Relaxed crystal structures

InN (P63/mmc), relaxed in r2SCAN:
{"group": "P6_3/mmc", "cell": {"a": 3.257, "c": 5.643}, "sites": [["In", "2a", 0, 0, 0], ["N", "2c", "1/3", "2/3", 0.25]]}

InN (Pm-3m), relaxed in r2SCAN:
{"group": "Pm-3m", "cell": {"a": 2.933}, "sites": [["In", "1a", 0, 0, 0], ["N", "1b", 0.5, 0.5, 0.5]]}
